Relaxed structures from a DFT study of the intrinsic stacking fault on (111) in a random fcc Cu0.5Au0.5 alloy

They can include metastable forms and reference structures, such as a clean host or a free molecule. Learned potentials proposed many of the starting structures, and made any amorphous part.

The alloy (36 Au and 36 Cu atoms), relaxed in r2SCAN:
72
Lattice="8.2491 -4.7626 0 0 9.5253 0 -1.3749 0.7938 13.4989" pbc="T T T"
Au 2.837 1.499 1.011
Au 1.638 8.533 1.042
Cu 5.569 -3.146 1.143
Cu 4.306 -0.764 1.077
Au 1.279 3.833 1.128
Au 4.281 3.969 1.056
Cu 2.847 6.229 1.083
Cu 6.819 -0.834 1.177
Cu 5.533 1.468 1.151
Cu 0.013 1.583 1.232
Au -0.053 6.276 1.235
Au 7.04 4.08 1.262
Cu 6.94 -2.357 3.237
Au 4.153 -2.31 3.161
Cu 5.614 -0.026 3.237
Cu 1.326 2.323 3.324
Cu -0.066 4.673 3.343
Au 4.304 2.29 3.405
Cu 6.898 2.449 3.385
Au 2.645 4.733 3.36
Au 2.659 0.043 3.495
Cu 0.031 0.127 3.549
Au 5.669 4.82 3.531
Au 1.241 7.153 3.605
Au 6.91 0.923 5.432
Au 5.483 -1.611 5.473
Au 0.007 3.036 5.469
Au 2.75 3.081 5.629
Au 4.031 5.582 5.641
Cu 1.322 0.714 5.739
Cu 5.601 3.213 5.696
Cu 1.339 5.534 5.692
Cu 6.958 5.499 5.71
Cu 2.626 7.959 5.749
Cu -0.036 8.099 5.669
Au 4.072 0.718 5.842
Cu 1.389 -0.725 7.824
Au 6.823 -0.744 7.783
Cu 0.052 1.509 7.807
Cu 6.95 4.042 7.79
Au -0.029 6.523 7.788
Cu 4.01 -0.799 7.94
Cu 5.488 1.564 7.871
Au 1.427 3.832 7.93
Au 4.274 3.848 7.947
Au 5.559 6.305 7.891
Cu 2.657 1.451 7.973
Au 2.728 6.452 7.998
Au 0.137 0.003 10.023
Au 6.75 2.541 10.048
Au 6.881 -2.395 10.131
Cu 2.703 -0.081 10.058
Au 5.304 -0.042 10.086
Au 0.072 4.8 10.107
Cu 1.396 7.19 10.135
Au 3.866 2.329 10.193
Cu 1.309 2.369 10.168
Cu 2.813 4.807 10.168
Cu 5.391 4.856 10.197
Cu 4.05 7.118 10.192
Cu 1.453 0.895 12.246
Cu 0.042 3.159 12.342
Cu 2.63 3.177 12.327
Au 1.433 5.572 12.334
Cu 4.099 5.642 12.298
Cu -0.006 7.928 12.286
Au 2.667 -1.443 12.379
Au -1.26 0.793 12.393
Au 6.788 0.858 12.35
Au 5.279 3.284 12.433
Au 5.472 -1.6 12.524
Cu 4.038 0.857 12.457

The alloy (36 Au and 36 Cu atoms), relaxed in r2SCAN:
72
Lattice="8.2491 -4.7626 0 0 9.5253 0 0 -1.5875 13.5104" pbc="T T T"
Au 2.715 -1.516 1.047
Au 4.183 0.783 0.953
Au 5.357 3.36 0.973
Cu 5.54 -1.59 1.144
Cu 6.868 0.744 1.116
Au 2.535 3.09 1.086
Cu 4.191 5.73 1.061
Cu 6.888 -3.873 1.189
Cu 8.138 -1.587 1.232
Cu 1.257 0.835 1.197
Au 8.18 3.256 1.21
Au 1.332 5.591 1.231
Cu 6.936 -2.397 3.291
Au 5.61 -0.082 3.331
Cu 0.017 0.046 3.33
Cu 2.623 -0.021 3.279
Cu 8.219 -0.045 3.308
Cu 1.242 2.306 3.291
Au 5.499 4.845 3.282
Au 4.004 -2.338 3.421
Au 3.954 2.303 3.39
Au 7.021 2.328 3.509
Cu 1.37 7.232 3.53
Au 2.574 4.748 3.612
Au 1.401 0.668 5.488
Au 0.064 3.306 5.457
Au 6.874 -3.999 5.557
Au 4.135 0.674 5.641
Cu 2.7 -1.679 5.703
Cu 6.98 0.805 5.69
Cu 2.747 3.151 5.71
Au 5.438 3.168 5.65
Cu 4.018 5.566 5.727
Cu 1.343 5.717 5.676
Cu 0.085 7.875 5.687
Au 5.456 -1.677 5.794
Cu 1.462 -0.887 7.804
Au 0.002 1.628 7.834
Au 1.397 4.125 7.795
Cu 0.107 6.402 7.791
Cu 2.797 6.415 7.804
Cu 5.44 -3.171 7.93
Cu 4.06 -0.936 7.935
Cu 6.889 -0.839 7.854
Au 5.68 1.457 7.935
Au 6.985 3.902 7.917
Au 2.835 1.451 7.952
Au 4.151 4.078 7.995
Cu 4.113 -2.457 10
Au 1.54 7.118 10.024
Au 6.733 -2.433 10.11
Au 8.199 0.088 10.051
Cu 2.802 4.781 10.126
Au 5.274 -0.062 10.164
Au 0.052 -0.035 10.166
Cu 2.719 -0.045 10.169
Au 1.517 2.398 10.175
Cu 4.241 2.42 10.177
Cu 6.833 2.428 10.179
Cu 5.499 4.708 10.174
Cu 2.83 -1.503 12.256
Cu 4.019 0.775 12.302
Cu 5.564 3.226 12.279
Cu 1.416 5.544 12.3
Au 4.12 5.686 12.252
Cu 5.502 -1.589 12.365
Cu 1.432 0.746 12.356
Au 6.79 0.812 12.352
Au 2.932 3.194 12.394
Au 0.157 7.92 12.435
Au 6.878 -4.006 12.545
Au 0.009 3.167 12.456

The alloy (36 Au and 36 Cu atoms), relaxed in r2SCAN:
72
Lattice="8.2491 -4.7626 0 0 9.5253 0 1.3749 0.7938 13.5097" pbc="T T T"
Au 4.196 0.792 0.952
Au 5.389 3.421 0.973
Au 2.761 7.993 1.028
Cu 5.55 -1.504 1.13
Cu 6.889 0.692 1.096
Au 2.552 3.005 1.148
Cu 4.239 5.76 1.081
Cu 8.16 -1.646 1.236
Cu 1.302 0.754 1.221
Au 8.24 3.131 1.151
Au 1.336 5.483 1.217
Cu 6.948 5.598 1.17
Cu 6.971 -0.713 3.248
Au 5.643 1.623 3.237
Cu 8.377 -3.142 3.284
Au 4.054 4.029 3.344
Au 5.646 6.513 3.284
Cu 2.659 1.56 3.381
Cu 8.277 1.572 3.393
Cu 1.306 3.928 3.363
Au 7.098 4.029 3.429
Au 2.736 6.471 3.415
Cu 1.45 8.836 3.432
Au 4.135 -0.637 3.518
Au 8.144 -1.639 5.456
Cu 1.385 0.689 5.571
Au 2.683 3.007 5.592
Cu 8.359 3.227 5.647
Au 1.301 5.648 5.586
Cu 4.08 5.609 5.639
Cu 2.723 8.038 5.645
Cu 5.344 -1.611 5.716
Au 6.716 0.694 5.699
Au 5.455 3.115 5.665
Au 6.793 5.553 5.668
Cu 4.015 0.709 5.77
Cu 4.149 -0.742 7.811
Au 2.765 6.489 7.808
Cu 1.486 8.779 7.756
Au 8.363 -3.248 7.896
Cu 6.793 -0.772 7.891
Cu 5.417 1.447 7.92
Cu 2.811 1.492 7.853
Cu 8.171 1.497 7.86
Au 7.058 3.827 7.923
Au 1.33 3.996 7.879
Au 4.192 3.844 7.992
Au 5.519 6.466 7.997
Cu 5.458 -0.079 9.979
Au 2.888 -0.05 10.043
Au 1.294 7.213 10.034
Au 8.068 -0.068 10.122
Cu 4.157 7.141 10.13
Cu 6.868 -2.451 10.156
Au 1.402 2.333 10.185
Cu 4.067 2.317 10.193
Au 6.62 2.317 10.156
Au 2.885 4.762 10.218
Cu 5.602 4.803 10.18
Cu 8.201 4.796 10.162
Au 5.488 -1.479 12.221
Cu 4.193 0.863 12.278
Cu 5.385 3.146 12.313
Au 8.137 3.186 12.339
Cu 6.934 5.603 12.256
Cu 2.775 7.902 12.312
Au 1.515 0.771 12.449
Cu 6.857 0.784 12.354
Cu 2.797 3.109 12.398
Au 1.364 5.535 12.445
Au 4.31 5.546 12.446
Au 8.235 -1.632 12.562

The alloy (36 Au and 36 Cu atoms), relaxed in r2SCAN:
72
Lattice="8.2491 -4.7626 0 0 9.5253 0 -1.3749 0.7938 13.4955" pbc="T T T"
Au 2.746 -1.572 1.043
Au 4.181 0.786 0.954
Au 5.392 3.39 1.028
Cu 4.177 5.704 1.049
Cu 6.95 -3.946 1.149
Cu 5.539 -1.507 1.098
Cu 6.879 0.694 1.13
Au 2.542 3.013 1.123
Cu 1.304 0.751 1.241
Cu -0.101 3.115 1.22
Au 1.328 5.488 1.24
Au -0.017 7.918 1.205
Au 5.542 -3.085 3.172
Cu 6.951 -0.774 3.263
Cu 2.664 1.536 3.325
Cu 0.064 1.618 3.27
Au 5.622 1.572 3.304
Au 4.027 -0.729 3.409
Cu 1.278 3.862 3.358
Au 3.968 3.963 3.366
Cu -0.014 6.382 3.379
Cu 1.385 -0.695 3.491
Au 7.04 4.044 3.487
Au 2.604 6.377 3.566
Au 6.928 -2.402 5.506
Au 1.405 2.224 5.532
Au 0.122 4.891 5.463
Cu 6.898 2.426 5.609
Au 5.492 4.775 5.643
Cu 1.341 7.289 5.645
Cu 2.698 -0.095 5.686
Au 5.45 -0.054 5.685
Au 4.124 2.321 5.678
Cu 2.768 4.776 5.683
Cu 4.045 7.16 5.656
Cu 0.061 9.458 5.723
Cu 4.034 -0.752 7.846
Cu 1.405 -0.709 7.789
Cu 0.081 1.503 7.844
Cu 6.949 4.085 7.841
Au -0.064 6.565 7.789
Au 5.525 -3.123 7.929
Au 6.943 -0.742 7.888
Cu 2.735 1.435 7.877
Cu 5.437 1.535 7.896
Au 1.493 3.804 7.907
Au 2.727 6.464 7.877
Au 4.261 3.919 8.01
Cu 2.722 -0.091 9.95
Au 0.156 -0.05 10.052
Au 5.327 -0.084 10.099
Au 6.796 2.454 10.081
Cu 1.419 7.136 10.094
Cu 4.082 7.07 10.137
Au 6.927 -2.431 10.184
Cu 1.33 2.325 10.161
Au 3.878 2.298 10.17
Au 0.162 4.768 10.174
Cu 2.854 4.808 10.177
Cu 5.47 4.824 10.2
Au 2.724 -1.477 12.203
Cu 1.449 0.87 12.265
Cu 2.639 3.155 12.31
Cu 4.164 5.594 12.281
Cu 0.017 7.903 12.33
Cu 4.114 0.774 12.351
Au 6.861 0.758 12.444
Cu 0.053 3.107 12.37
Au 5.385 3.184 12.368
Au 1.536 5.547 12.409
Au 5.478 -1.645 12.529
Au -1.228 0.763 12.457

The alloy (36 Au and 36 Cu atoms), relaxed in r2SCAN:
72
Lattice="8.2491 -4.7626 0 0 9.5253 0 0 -1.5875 13.4913" pbc="T T T"
Au 4.214 0.796 0.984
Au 5.414 3.382 1.032
Cu 4.184 5.692 0.989
Cu 6.954 -3.952 1.128
Au 2.779 -1.557 1.093
Cu 5.556 -1.491 1.062
Au 2.543 3.007 1.074
Cu 8.148 -1.659 1.207
Cu 6.903 0.709 1.157
Cu 1.315 0.751 1.226
Au 0.002 7.934 1.235
Au 1.357 5.498 1.254
Au 5.528 -3.08 3.111
Cu 6.941 -0.781 3.249
Cu 2.658 1.546 3.3
Cu 0.044 1.609 3.25
Au 5.654 1.564 3.342
Cu 1.26 3.87 3.333
Au 3.941 3.993 3.299
Cu 0.008 6.41 3.393
Cu 1.389 -0.68 3.501
Au 4.052 -0.705 3.486
Au 7.02 4.041 3.526
Au 2.616 6.419 3.592
Au 0.035 4.891 5.439
Au 6.826 -2.389 5.459
Au 1.359 2.241 5.473
Au 4.107 2.325 5.574
Cu 2.696 4.752 5.625
Au 5.355 4.81 5.598
Cu 4.002 -2.318 5.744
Cu 0.105 -0.076 5.676
Cu 2.692 -0.071 5.721
Cu 6.956 2.433 5.689
Cu 1.343 7.3 5.677
Au 5.467 -0.015 5.812
Au 6.957 -4.069 7.789
Au 8.178 -1.573 7.807
Cu 1.431 0.685 7.826
Au 1.369 5.689 7.766
Cu 0.077 7.947 7.789
Cu 2.749 -1.484 7.858
Cu 5.414 -1.534 7.9
Cu 3.99 0.722 7.889
Cu 6.94 0.78 7.872
Au 2.788 3.13 7.884
Au 5.621 2.979 7.987
Au 4.137 5.698 7.993
Au 5.384 0.101 10.016
Au 6.718 -2.447 10.129
Cu 4.138 -2.247 10.101
Au 0.008 -0.134 10.077
Cu 2.77 -0.029 10.091
Au 1.471 2.256 10.132
Cu 2.82 4.694 10.114
Cu 5.469 4.651 10.146
Au 0.047 4.793 10.15
Cu 4.179 2.417 10.16
Cu 6.867 2.372 10.187
Au 1.588 7.106 10.167
Au 4.09 5.676 12.21
Cu 5.473 -1.565 12.319
Cu 2.824 -1.479 12.325
Cu 1.424 0.701 12.324
Cu 4.054 0.754 12.262
Cu 5.531 3.179 12.264
Au 6.78 0.774 12.387
Au 2.892 3.147 12.363
Cu 1.399 5.507 12.408
Au 6.847 -4.051 12.485
Au 8.242 -1.661 12.481
Au 0.128 7.907 12.457

The alloy (36 Au and 36 Cu atoms), relaxed in r2SCAN:
72
Lattice="8.2491 -4.7626 0 0 9.5253 0 1.3749 0.7938 13.5067" pbc="T T T"
Au 4.199 0.79 1.015
Cu 4.106 5.636 1.039
Cu 5.544 -1.505 1.101
Cu 6.886 0.718 1.129
Au 2.557 3.034 1.068
Au 5.424 3.374 1.052
Cu 6.941 5.595 1.12
Au 2.743 7.961 1.146
Cu 8.156 -1.628 1.193
Cu 1.308 0.77 1.197
Au 8.231 3.178 1.175
Au 1.324 5.499 1.22
Au 5.523 6.415 3.138
Cu 8.298 -3.148 3.227
Cu 6.94 -0.795 3.242
Cu 2.671 1.529 3.281
Cu 1.266 3.872 3.311
Au 3.954 3.964 3.337
Au 5.665 1.548 3.354
Cu 8.259 1.648 3.362
Au 4.065 -0.731 3.496
Au 7.045 4.036 3.5
Cu 1.401 8.837 3.489
Au 2.608 6.379 3.587
Au 8.306 0.128 5.416
Au 1.382 2.24 5.446
Au 6.854 -2.407 5.465
Au 4.12 2.287 5.588
Au 5.418 4.776 5.619
Cu 2.704 -0.083 5.708
Cu 6.988 2.419 5.655
Cu 2.727 4.738 5.664
Cu 8.348 4.698 5.675
Cu 4.021 7.165 5.724
Cu 1.357 7.303 5.663
Au 5.467 -0.057 5.823
Au 8.246 -1.57 7.766
Cu 1.453 0.694 7.782
Cu 6.931 0.765 7.81
Cu 8.347 3.221 7.757
Au 1.395 5.703 7.77
Cu 2.807 8.003 7.805
Cu 5.418 -1.595 7.906
Au 2.819 3.019 7.912
Au 5.663 3.012 7.914
Au 6.968 5.477 7.872
Cu 4.079 0.658 7.973
Au 4.135 5.65 7.971
Au 6.776 -0.807 10.015
Au 8.157 1.684 10.005
Au 1.535 8.713 9.986
Cu 4.117 -0.867 10.059
Cu 2.745 1.535 10.138
Cu 4.186 3.971 10.122
Cu 5.486 6.345 10.118
Cu 2.819 6.399 10.131
Au 8.233 -3.246 10.158
Au 1.534 3.984 10.153
Cu 6.741 4.027 10.185
Au 5.318 1.579 10.257
Au 5.433 -1.521 12.339
Cu 2.837 3.113 12.299
Cu 5.447 3.171 12.341
Au 8.117 3.221 12.33
Au 4.184 5.496 12.264
Cu 6.842 5.601 12.336
Cu 2.764 7.947 12.328
Au 1.529 0.823 12.425
Cu 4.128 0.83 12.429
Cu 6.867 0.797 12.371
Au 1.357 5.604 12.412
Au 8.245 -1.586 12.523

The alloy (36 Au and 36 Cu atoms), relaxed in r2SCAN:
72
Lattice="8.2473 -4.7616 0 0 9.5232 0 -1.3746 0.7936 13.4884" pbc="T T T"
Cu 0.093 1.498 1.04
Au 6.896 3.969 1.009
Cu 1.342 -0.739 1.105
Cu 2.65 1.558 1.097
Cu 1.425 3.859 1.056
Cu 4.087 3.905 1.087
Cu 2.749 6.38 1.088
Au 7.006 -0.924 1.248
Au 3.939 -0.779 1.163
Au 5.506 1.528 1.187
Au 0.16 6.301 1.219
Au 5.405 6.25 1.257
Au 1.223 2.384 3.218
Au 2.759 4.883 3.188
Cu 2.669 0.021 3.303
Cu 1.41 7.185 3.348
Cu 4.093 7.155 3.329
Au 4.084 2.383 3.369
Cu 6.882 2.368 3.408
Cu 5.524 4.7 3.378
Au -0.039 9.4 3.354
Cu 6.77 -2.439 3.501
Au 5.407 -0.105 3.609
Au -0.044 4.861 3.641
Au 2.762 -1.535 5.427
Au 4.207 5.634 5.511
Au 1.414 0.863 5.591
Au 5.672 3.042 5.628
Au 2.651 3.314 5.622
Cu 0.035 7.812 5.586
Au 6.924 -3.915 5.729
Cu 5.6 -1.582 5.717
Cu 4.145 0.853 5.691
Cu -0.108 3.218 5.707
Cu 1.281 5.638 5.698
Cu 6.871 0.724 5.814
Au 4.237 -0.737 7.785
Au 2.717 6.343 7.78
Cu -0.129 6.372 7.827
Au 1.22 8.774 7.847
Cu 5.601 -3.122 7.882
Cu 6.825 -0.744 7.87
Cu -0.033 1.601 7.904
Cu 5.592 1.59 7.89
Cu 6.911 3.915 7.881
Au 1.123 3.991 7.92
Au 4.288 3.955 7.895
Au 2.751 1.615 8.007
Cu 6.878 2.405 9.997
Au 1.238 7.149 10.044
Au 4.173 -2.364 10.075
Au 7.101 -2.294 10.073
Cu 0.116 0.096 10.128
Cu 4.097 2.358 10.125
Au 2.734 4.672 10.148
Au 5.715 4.773 10.127
Cu 2.738 0.093 10.193
Au 5.539 0.192 10.166
Cu 1.421 2.307 10.189
Cu -0.049 4.84 10.157
Au 5.474 3.009 12.246
Au 2.768 -1.512 12.326
Cu 1.298 0.824 12.347
Cu 4.126 5.515 12.346
Au -0.041 8.069 12.344
Cu 6.974 -3.903 12.358
Au 5.602 -1.646 12.413
Cu 4.107 0.745 12.38
Cu 6.891 0.726 12.406
Au 2.661 3.032 12.408
Cu 0.013 3.12 12.425
Au 1.292 5.512 12.449

The alloy (36 Au and 36 Cu atoms), relaxed in r2SCAN:
72
Lattice="8.2473 -4.7616 0 0 9.5232 0 0 -1.5872 13.51" pbc="T T T"
Cu 2.703 -1.551 1.036
Cu 1.45 0.799 0.971
Au 6.763 -4.026 1.089
Cu 4.022 0.744 1.077
Au 6.795 0.813 1.129
Au 0.108 3.104 1.087
Cu 2.774 3.122 1.109
Cu 5.439 3.195 1.064
Cu 4.104 5.451 1.136
Au 5.323 -1.599 1.161
Au 1.475 5.53 1.173
Au 0.044 8.042 1.23
Cu 4.017 -2.489 3.245
Au 2.61 -0.06 3.199
Au 4.151 2.457 3.21
Cu 5.461 4.724 3.239
Cu 6.873 2.399 3.349
Cu 2.765 4.707 3.344
Cu 8.228 -0.083 3.403
Cu 8.14 -4.798 3.492
Au 5.494 -0.032 3.469
Au 1.332 2.42 3.504
Au 1.312 6.955 3.511
Au 6.765 -2.518 3.576
Au 4.147 5.587 5.403
Au 5.615 3.263 5.511
Au 2.851 -1.506 5.619
Cu 1.442 5.384 5.636
Cu 6.999 -3.948 5.706
Cu 5.574 -1.532 5.719
Au 7.094 0.693 5.654
Cu 1.308 0.864 5.676
Au 4.053 0.94 5.67
Cu 0.027 3.108 5.744
Cu 2.64 3.204 5.653
Au 0.086 8.034 5.774
Au 5.614 -3.14 7.77
Cu 8.208 -3.119 7.828
Au 4.076 3.943 7.759
Cu 1.25 3.979 7.818
Cu 1.383 -0.787 7.927
Cu 6.987 -0.789 7.876
Au 2.502 1.6 7.937
Au 5.69 1.584 7.921
Cu 6.978 4.023 7.894
Cu 0.065 6.309 7.911
Au 2.623 6.392 7.857
Au 4.166 -0.763 8.054
Cu 8.236 0.036 10.02
Au 0.222 0.091 10.047
Au 2.603 4.763 10.041
Au 6.902 -2.184 10.124
Cu 1.311 2.459 10.147
Au 5.512 4.775 10.071
Cu 1.487 7.243 10.131
Cu 4.107 -2.297 10.215
Cu 2.8 -0.08 10.219
Cu 5.502 -0.004 10.181
Au 4.119 2.268 10.164
Au 7.087 2.407 10.16
Au 6.954 -3.948 12.328
Cu 8.239 -1.555 12.342
Au 6.815 0.767 12.345
Au 1.296 5.682 12.314
Cu 2.697 -1.583 12.361
Cu 5.46 -1.611 12.364
Cu 1.409 0.707 12.372
Au 2.679 3.076 12.392
Cu 5.473 3.152 12.382
Au 4.085 5.602 12.351
Cu 0.079 8.021 12.386
Au 4.057 0.627 12.466

The alloy (36 Au and 36 Cu atoms), relaxed in r2SCAN:
72
Lattice="8.2473 -4.7616 0 0 9.5232 0 1.3746 0.7936 13.502" pbc="T T T"
Cu 1.461 0.746 0.992
Au 6.863 0.732 1.003
Cu 4.078 0.737 1.091
Au 0.261 3.095 1.11
Cu 2.885 3.177 1.105
Cu 5.466 3.187 1.059
Au 8.228 3.215 1.145
Cu 4.155 5.532 1.066
Cu 2.731 8.032 1.115
Au 5.339 -1.591 1.204
Au 6.816 5.524 1.164
Au 1.536 5.64 1.251
Au 2.735 1.602 3.188
Cu 8.29 -3.221 3.328
Cu 4.091 -0.771 3.33
Au 5.614 1.638 3.3
Au 4.228 4.133 3.27
Cu 5.486 6.379 3.334
Au 6.946 -0.866 3.428
Cu 8.304 1.58 3.408
Cu 6.94 3.995 3.357
Au 1.452 8.661 3.37
Cu 2.88 6.436 3.456
Au 1.456 4.08 3.59
Au 5.281 -1.655 5.501
Au 6.874 5.612 5.463
Cu 6.902 0.733 5.596
Au 4.085 0.832 5.594
Au 8.276 2.983 5.625
Cu 3.91 5.525 5.633
Cu 8.3 -1.565 5.665
Au 1.354 0.846 5.734
Au 5.409 3.248 5.655
Cu 2.656 7.795 5.657
Cu 2.65 3.209 5.75
Cu 1.366 5.497 5.771
Au 6.946 -0.781 7.749
Cu 1.297 3.998 7.825
Cu 2.593 6.336 7.842
Au 5.432 6.283 7.806
Cu 8.3 -3.131 7.882
Au 3.927 -0.765 7.887
Cu 2.682 1.573 7.895
Cu 8.31 1.562 7.869
Au 7.008 3.932 7.932
Cu 1.369 8.657 7.875
Au 5.487 1.576 8.026
Au 3.855 3.953 7.957
Cu 1.348 7.171 10.002
Au 6.887 -2.358 10.104
Cu 2.845 0.097 10.149
Au 8.275 0.176 10.117
Au 1.588 2.466 10.054
Au 8.45 4.796 10.125
Au 3.973 7.128 10.064
Cu 5.465 0.058 10.203
Cu 4.169 2.284 10.214
Cu 6.843 2.341 10.154
Au 5.486 4.642 10.189
Cu 2.688 4.828 10.162
Cu 6.824 0.76 12.329
Au 8.188 3.148 12.283
Cu 1.395 5.571 12.316
Au 2.686 8.052 12.313
Au 8.347 -1.561 12.381
Au 5.466 -1.525 12.38
Cu 4.078 0.792 12.371
Cu 1.452 0.875 12.376
Cu 2.803 3.074 12.365
Au 4.056 5.462 12.426
Cu 6.877 5.547 12.406
Au 5.438 2.998 12.463

The alloy (36 Au and 36 Cu atoms), relaxed in r2SCAN:
72
Lattice="8.2473 -4.7616 0 0 9.5232 0 -1.3746 0.7936 13.5039" pbc="T T T"
Cu 1.423 0.718 0.964
Cu 4.115 5.52 1.049
Cu 2.697 -1.524 1.101
Cu 4.03 0.706 1.095
Au 6.819 0.7 1.05
Au 0.192 3.061 1.139
Cu 2.823 3.143 1.086
Cu 5.426 3.164 1.05
Au -0.073 7.946 1.12
Au 5.314 -1.625 1.242
Au 6.775 5.494 1.17
Au 1.475 5.604 1.221
Au 2.618 1.585 3.164
Au 4.161 4.098 3.218
Cu 4.059 -0.755 3.322
Au 5.499 1.604 3.301
Cu 2.832 6.398 3.34
Au 1.356 8.599 3.33
Cu -0.066 1.583 3.36
Cu 6.874 3.979 3.371
Cu -0.026 6.338 3.419
Cu 5.535 6.323 3.374
Au 6.795 -0.886 3.554
Au 1.344 4.069 3.569
Au 4.192 -2.32 5.453
Cu 1.406 7.018 5.525
Au 2.761 0.022 5.554
Au -0.008 0.199 5.564
Au 4.068 2.426 5.604
Cu 1.325 2.468 5.643
Cu 2.736 4.803 5.615
Au 5.535 4.846 5.622
Cu 5.584 0.059 5.694
Au 6.998 2.337 5.673
Cu -0.03 4.772 5.707
Cu 6.92 -2.257 5.781
Au 2.72 6.331 7.74
Au 4.276 -0.761 7.849
Cu 6.869 -0.73 7.837
Cu -0.066 1.589 7.843
Cu 5.62 -3.142 7.873
Cu 5.602 1.61 7.885
Au 1.194 3.941 7.862
Au 4.242 3.94 7.93
Cu 6.888 3.95 7.893
Cu -0.091 6.318 7.9
Au 1.225 8.733 7.87
Au 2.708 1.576 8.022
Au 7.099 -2.313 10.046
Cu 6.881 2.413 10.006
Au 4.145 -2.389 10.116
Cu 0.1 0.081 10.123
Cu 4.093 2.328 10.149
Cu -0.023 4.804 10.134
Au 5.697 4.773 10.138
Au 1.267 7.123 10.073
Cu 2.733 0.05 10.212
Au 5.566 0.188 10.157
Cu 1.426 2.273 10.213
Au 2.731 4.627 10.184
Cu 4.071 0.738 12.349
Au 5.429 3.097 12.287
Au -0.071 8.043 12.301
Cu 6.939 -3.902 12.366
Au 5.588 -1.591 12.385
Au 2.718 -1.533 12.395
Cu 1.315 0.775 12.357
Cu 6.896 0.779 12.366
Cu 0.036 3.069 12.369
Au 1.305 5.445 12.417
Cu 4.128 5.517 12.399
Au 2.678 2.974 12.465

The alloy (36 Au and 36 Cu atoms), relaxed in r2SCAN:
72
Lattice="8.2473 -4.7616 0 0 9.5232 0 0 -1.5872 13.5076" pbc="T T T"
Cu 1.411 0.686 0.954
Au 6.829 0.683 1.043
Cu 2.826 3.117 1.048
Cu 5.428 3.137 1.015
Cu 4.116 5.533 1.013
Cu 2.695 -1.536 1.12
Cu 4.03 0.707 1.058
Au 5.311 -1.623 1.238
Au 0.199 3.02 1.203
Au 8.187 3.163 1.152
Au 6.773 5.468 1.201
Au 1.483 5.564 1.23
Au 2.607 1.564 3.134
Au 4.164 4.102 3.148
Cu 4.057 -0.753 3.319
Au 5.497 1.589 3.283
Cu 2.805 6.39 3.347
Cu 5.518 -3.172 3.361
Au 1.354 -0.923 3.378
Cu 6.891 3.95 3.388
Cu 0.019 6.308 3.404
Cu 8.167 -3.232 3.465
Au 6.822 -0.881 3.555
Au 1.369 4.048 3.609
Au 4.14 -2.31 5.436
Au 4.029 2.496 5.508
Au 5.554 4.85 5.515
Au 2.767 0.048 5.588
Au 7.043 2.234 5.598
Cu 1.416 7.049 5.633
Cu 6.968 -2.349 5.695
Cu 5.541 0.026 5.651
Au 0.026 0.063 5.716
Cu 1.264 2.407 5.651
Cu 2.693 4.884 5.656
Cu 0.021 4.687 5.781
Au 5.633 -1.544 7.827
Au 2.55 3.218 7.789
Au 5.638 3.214 7.823
Cu 1.247 5.6 7.804
Au 4.103 5.627 7.814
Cu 6.986 -3.884 7.884
Cu 8.235 -1.554 7.873
Au 4.151 0.801 7.891
Cu 6.976 0.763 7.862
Cu 1.342 0.875 7.87
Cu 0.015 7.904 7.856
Au 2.579 -1.567 7.971
Cu 0.015 4.776 9.998
Au 2.619 4.873 10.042
Au 0.214 0.04 10.056
Cu 5.479 -0.021 10.102
Au 7.02 2.313 10.093
Cu 1.376 2.418 10.111
Au 5.543 4.838 10.125
Cu 4.111 -2.259 10.182
Au 6.958 -2.215 10.193
Cu 2.815 -0.051 10.166
Au 4.109 2.334 10.181
Cu 1.43 7.222 10.187
Cu 5.443 -1.634 12.341
Au 6.809 0.713 12.297
Au 1.304 5.644 12.336
Au 6.972 -3.985 12.436
Cu 2.68 -1.598 12.352
Au 4.049 0.598 12.413
Cu 1.401 0.678 12.386
Cu 0.035 3.138 12.397
Au 2.676 3.075 12.406
Cu 5.508 3.144 12.404
Au 4.09 5.628 12.387
Cu 0.034 7.971 12.369

The alloy (36 Au and 36 Cu atoms), relaxed in r2SCAN:
72
Lattice="8.2473 -4.7616 0 0 9.5232 0 1.3746 0.7936 13.508" pbc="T T T"
Cu 1.441 0.712 0.976
Au 6.855 0.723 1.042
Cu 5.468 3.186 1.041
Cu 4.148 5.555 1.03
Cu 4.059 0.729 1.083
Cu 2.842 3.127 1.071
Cu 2.734 8.01 1.131
Au 5.352 -1.591 1.235
Au 0.211 3.056 1.177
Au 8.23 3.196 1.154
Au 6.81 5.506 1.172
Au 1.503 5.592 1.222
Au 2.621 1.574 3.166
Au 4.159 4.109 3.171
Cu 4.072 -0.751 3.331
Au 5.496 1.61 3.283
Cu 2.809 6.39 3.338
Cu 5.525 6.354 3.345
Cu 8.178 -3.213 3.443
Cu 8.265 1.559 3.393
Cu 6.891 3.976 3.369
Au 1.371 8.604 3.391
Au 6.82 -0.862 3.558
Au 1.363 4.056 3.599
Au 4.114 7.184 5.426
Au 5.551 4.838 5.524
Au 2.775 0.064 5.606
Cu 5.511 0.054 5.648
Au 7.027 2.247 5.585
Au 4.024 2.491 5.562
Cu 1.392 7.002 5.603
Cu 6.954 -2.37 5.654
Cu 1.256 2.412 5.653
Cu 2.653 4.834 5.686
Au 8.273 4.822 5.699
Cu 8.251 -0.067 5.771
Au 5.582 -1.547 7.74
Cu 8.175 -1.574 7.802
Cu 6.954 0.803 7.835
Au 5.595 3.134 7.841
Cu 8.25 3.094 7.847
Au 4.051 5.538 7.807
Cu 1.227 5.554 7.839
Cu 6.931 5.606 7.845
Cu 1.314 0.781 7.878
Au 2.47 3.171 7.862
Au 2.57 7.945 7.865
Au 4.09 0.81 8.02
Au 8.42 -3.145 10.043
Au 6.924 -0.602 10.042
Cu 8.22 1.627 10.043
Au 6.97 3.945 10.034
Cu 4.136 -0.735 10.136
Au 3.987 3.782 10.146
Cu 1.325 4.017 10.119
Au 2.566 6.326 10.125
Au 5.514 6.376 10.092
Cu 1.417 8.786 10.077
Cu 5.471 1.562 10.182
Cu 2.789 1.449 10.268
Cu 6.917 0.795 12.317
Au 8.282 3.188 12.303
Au 2.786 8.095 12.31
Au 8.388 -1.55 12.366
Au 5.538 -1.509 12.385
Cu 4.126 0.817 12.377
Cu 1.429 0.851 12.363
Cu 2.794 3.043 12.407
Cu 1.384 5.548 12.367
Au 4.123 5.471 12.432
Cu 6.919 5.556 12.375
Au 5.503 3.024 12.452
